Relaxed structures: Fm-3m KCl(110) on R-3c In5Cl9(01-12)

4 cells of KCl(110) on 1 of In5Cl9(01-12), with [1-10] along [01-1-1]; the film is strained by +3.4% and −2.1% in the plane and −1.5% along its normal. The learned potential PET-MAD placed the film on the substrate, for up to three pairs of terminations. DFT then relaxed up to 6 Å on each side of the interface, with the rest of the substrate held and the rest of the film rigid, and the same atoms of each slab alone.

The interface (90 Cl, 30 In and 36 K atoms), relaxed in r2SCAN+rVV10:
156
Lattice="9.1239 0 0 0 12.2152 0 0 0 53.76" pbc="T T F"
Cl 0.396 7.384 7.106
Cl 4.962 10.94 7.098
Cl 6.474 2.187 8.272
Cl 1.913 3.922 8.273
In 6.632 8.28 8.516
In 2.072 10.047 8.517
In 5.692 0.031 9.002
In 1.133 6.077 9.005
Cl 3.312 7.181 9.341
Cl 7.875 11.148 9.334
Cl 3.267 0.923 9.437
Cl 7.826 5.187 9.438
In 9.11 2.188 10.454
In 4.555 3.923 10.459
Cl 0.088 8.067 10.565
Cl 4.651 10.259 10.559
Cl 5.923 0.971 11.532
Cl 1.36 5.137 11.531
Cl 5.976 7.271 11.632
Cl 1.416 11.052 11.628
In 3.532 0.007 11.911
In 8.091 6.101 11.911
Cl 2.777 2.178 12.72
Cl 7.339 3.929 12.72
In 2.823 8.152 12.809
In 7.385 10.171 12.809
Cl 8.586 1.021 13.847
Cl 4.024 5.086 13.847
Cl 8.888 7.129 13.991
Cl 4.326 11.194 13.991
In 5.527 2.044 15.028
In 0.965 4.064 15.028
Cl 5.573 8.286 15.118
Cl 1.011 10.037 15.118
In 0.266 0 15.902
In 4.828 6.108 15.902
Cl 2.378 1.157 16.24
Cl 6.94 4.951 16.24
Cl 2.397 7.082 16.204
Cl 6.959 11.241 16.204
Cl 8.263 1.949 17.275
Cl 3.701 4.159 17.275
In 8.263 8.127 17.275
In 3.701 10.196 17.275
Cl 5.024 1.157 18.309
Cl 0.462 4.951 18.309
Cl 5.006 7.082 18.346
Cl 0.444 11.241 18.346
In 7.136 0 18.648
In 2.575 6.108 18.648
Cl 1.83 8.286 19.431
Cl 6.392 10.037 19.431
In 1.876 2.044 19.521
In 6.438 4.064 19.521
Cl 7.639 7.129 20.558
Cl 3.077 11.194 20.558
Cl 7.941 1.021 20.703
Cl 3.379 5.086 20.703
In 4.949 8.358 21.647
In 0.389 9.95 21.651
Cl 4.579 2.131 21.82
Cl 0.018 3.965 21.809
In 8.478 6.154 22.661
In 3.921 12.153 22.663
Cl 1.423 0.946 22.946
Cl 5.986 5.141 22.941
Cl 1.452 7.32 22.877
Cl 6.022 10.99 22.875
In 7.458 2.193 23.945
In 2.882 3.872 23.988
Cl 7.241 8.031 24.005
Cl 2.685 10.268 23.998
Cl 4.096 0.927 25.072
Cl 8.654 5.147 25.066
In 1.66 0.048 25.366
In 6.218 6.026 25.36
Cl 4.028 7.182 25.468
Cl 8.593 11.113 25.473
Cl 0.871 2.152 26.234
Cl 5.415 3.931 26.237
In 0.686 8.654 26.637
In 5.247 9.608 26.652
Cl 6.933 7.148 27.443
Cl 2.371 11.118 27.439
K 9.101 0.122 29.195
K 4.544 5.863 29.179
Cl 4.465 9.033 29.257
Cl 9.048 9.177 29.261
K 4.455 0.031 29.424
K 9.018 5.954 29.404
Cl 4.403 2.94 29.579
Cl 8.963 3.045 29.587
Cl 2.231 6.086 31.381
K 2.192 9.113 31.439
K 6.753 9.076 31.429
Cl 6.793 12.103 31.391
K 2.146 3 31.542
K 6.706 2.976 31.543
Cl 6.729 6.057 31.452
Cl 2.165 12.134 31.463
K 4.462 6.035 33.621
K 9.034 6.025 33.627
Cl 4.471 9.1 33.604
Cl 9.029 9.079 33.604
K 9.023 12.144 33.627
K 4.472 12.154 33.633
Cl 4.449 2.983 33.712
Cl 9.011 2.982 33.712
K 2.181 2.981 35.801
K 6.743 2.981 35.801
Cl 2.181 6.035 35.801
Cl 6.743 6.035 35.801
K 2.181 9.088 35.801
K 6.743 9.088 35.801
Cl 2.181 12.142 35.801
Cl 6.743 12.142 35.801
Cl 4.462 2.981 37.974
Cl 9.024 2.981 37.974
K 4.462 6.035 37.974
K 9.024 6.035 37.974
Cl 4.462 9.088 37.974
Cl 9.024 9.088 37.974
K 4.462 12.142 37.974
K 9.024 12.142 37.974
K 2.181 2.981 40.146
K 6.743 2.981 40.146
Cl 2.181 6.035 40.146
Cl 6.743 6.035 40.146
K 2.181 9.088 40.146
K 6.743 9.088 40.146
Cl 2.181 12.142 40.146
Cl 6.743 12.142 40.146
Cl 4.462 2.981 42.318
Cl 9.024 2.981 42.318
K 4.462 6.035 42.318
K 9.024 6.035 42.318
Cl 4.462 9.088 42.318
Cl 9.024 9.088 42.318
K 4.462 12.142 42.318
K 9.024 12.142 42.318
K 2.186 2.982 44.529
K 6.748 2.982 44.529
Cl 2.179 6.037 44.514
Cl 6.742 6.037 44.514
K 2.186 9.09 44.529
K 6.748 9.09 44.529
Cl 2.179 12.145 44.514
Cl 6.742 12.145 44.514
Cl 4.469 2.98 46.616
Cl 9.031 2.98 46.616
K 4.459 6.033 46.558
K 9.021 6.033 46.558
Cl 4.469 9.087 46.616
Cl 9.031 9.087 46.616
K 4.459 12.14 46.558
K 9.021 12.14 46.558

The strained slab of Fm-3m KCl(110) alone (36 Cl and 36 K atoms), relaxed in r2SCAN+rVV10:
72
Lattice="9.1239 0 0 0 12.2152 0 0 0 30.72" pbc="T T F"
Cl 4.471 2.958 6.728
Cl 9.035 2.961 6.728
Cl 4.48 9.066 6.718
Cl 9.043 9.07 6.719
K 4.471 6.012 6.804
K 9.039 6.018 6.797
K 4.478 12.119 6.796
K 9.035 12.123 6.801
K 2.187 2.964 8.809
K 6.749 2.963 8.809
Cl 6.757 6.018 8.848
K 2.198 9.071 8.8
K 6.76 9.071 8.8
Cl 2.195 12.123 8.847
Cl 2.193 6.02 8.852
Cl 6.758 12.123 8.85
Cl 4.472 2.965 11.017
Cl 9.034 2.962 11.017
K 4.476 6.017 11.043
K 9.038 6.016 11.041
Cl 4.477 9.072 11.015
Cl 9.039 9.07 11.015
K 4.476 12.126 11.041
K 9.038 12.122 11.043
K 2.194 2.963 13.187
K 6.756 2.963 13.187
Cl 2.194 6.017 13.187
Cl 6.756 6.017 13.187
K 2.194 9.071 13.187
K 6.756 9.071 13.187
Cl 2.194 12.125 13.187
Cl 6.756 12.125 13.187
Cl 4.475 2.963 15.36
Cl 9.037 2.963 15.36
K 4.475 6.017 15.36
K 9.037 6.017 15.36
Cl 4.475 9.071 15.36
Cl 9.037 9.071 15.36
K 4.475 12.125 15.36
K 9.037 12.125 15.36
K 2.194 2.963 17.532
K 6.756 2.963 17.532
Cl 2.194 6.017 17.532
Cl 6.756 6.017 17.532
K 2.194 9.071 17.532
K 6.756 9.071 17.532
Cl 2.194 12.125 17.532
Cl 6.756 12.125 17.532
Cl 4.475 2.963 19.704
Cl 9.037 2.963 19.704
K 4.475 6.017 19.704
K 9.037 6.017 19.704
Cl 4.475 9.071 19.704
Cl 9.037 9.071 19.704
K 4.475 12.125 19.704
K 9.037 12.125 19.704
K 2.199 2.965 21.915
K 6.761 2.965 21.915
Cl 2.192 6.02 21.9
Cl 6.755 6.02 21.9
K 2.199 9.072 21.915
K 6.761 9.072 21.915
Cl 2.192 12.127 21.9
Cl 6.755 12.127 21.9
K 4.472 6.015 23.944
K 9.034 6.015 23.944
K 4.472 12.123 23.944
K 9.034 12.123 23.944
Cl 4.482 2.962 24.002
Cl 9.044 2.962 24.002
Cl 4.482 9.07 24.002
Cl 9.044 9.07 24.002
